Crystal record: BaMgNF (P4/nmm)

BaMgNF was modelled from BaMgPF (P4/nmm; itself a constructed crystal) by replacing P by N.

Our DFT code relaxed the cell in r2SCAN, with our DFT code's soft PAW datasets, plane waves to 500 eV, Gaussian smearing of 0.02 eV. That geometry also served for the hybrid HSE06 (VASP). A copy was also relaxed with PBEsol (our DFT code) and the machine-learned potential PET-MAD-S 1.6+D3(BJ).

Computing times, on virtual CPUs of a shared AMD EPYC server
Method | k-points | One run
r2SCAN (our DFT code) | 6×6×3 | 27 s on 1 CPU
PBEsol (our DFT code) | 6×6×3 | 18 s on 1 CPU
GLLB-SC (GPAW) | 6×6×3 | not given
TASK (VASP) | 6×6×3 | not given
HSE06 (VASP) | 4×4×2 | not given
N12-SX (VASP) | 4×4×2 | not given
PET-MAD-S 1.6+D3(BJ) | n/a | under 1 s on 1 CPU
One run is the wall time to compute the 8-atom cell from scratch, at fixed geometry with those k-points, plus any analysis of its bands, orbitals and charges, which differs between methods.

Property | r2SCAN | HSE06 | PBEsol | PET-MAD-S 1.6+D3(BJ)
Band gap (eV) | 2.86 | 3.54 | 2.52 | n/a
Formation energy (eV/atom) | −1.995 | n/a | −1.831 | −2.105
Volume per atom (Å³) | 16.91 | n/a | 16.61 | 16.72
Bulk modulus (GPa) | n/a | n/a | 66 | 67
Harmonic-mean electron mass (m_e) | 1.108 | n/a | 0.501 | n/a
Long-wavelength refractive index | 2.06 | n/a | 2.16 | n/a
Shear modulus (GPa) | n/a | n/a | 23 | 34

In r2SCAN the gap is nearly direct; the valence edge is mainly N p; the conduction edge is mainly Ba d. GLLB-SC in the program GPAW disagrees on the band gap, giving 4.83 eV. TASK in the program GPAW has no result, as it didn't converge within the allowed steps.

At 0 K, r2SCAN finds no imaginary vibration at the zone centre.

The crystal is tetragonal (P4/nmm). Its primitive cell in POSCAR format:
BaMgNF
1.0
3.8798 0 0
0 3.8798 0
0 0 8.9868
F Mg N Ba
2 2 2 2
Direct
0 0 0.5
0.5 0.5 0.5
0 0 0
0.5 0.5 0
0.5 0 0.8943
0 0.5 0.1057
0.5 0 0.3101
0 0.5 0.6899

Ba has 4 F at 2.58 Å; Mg has 4 N at 2.16 Å.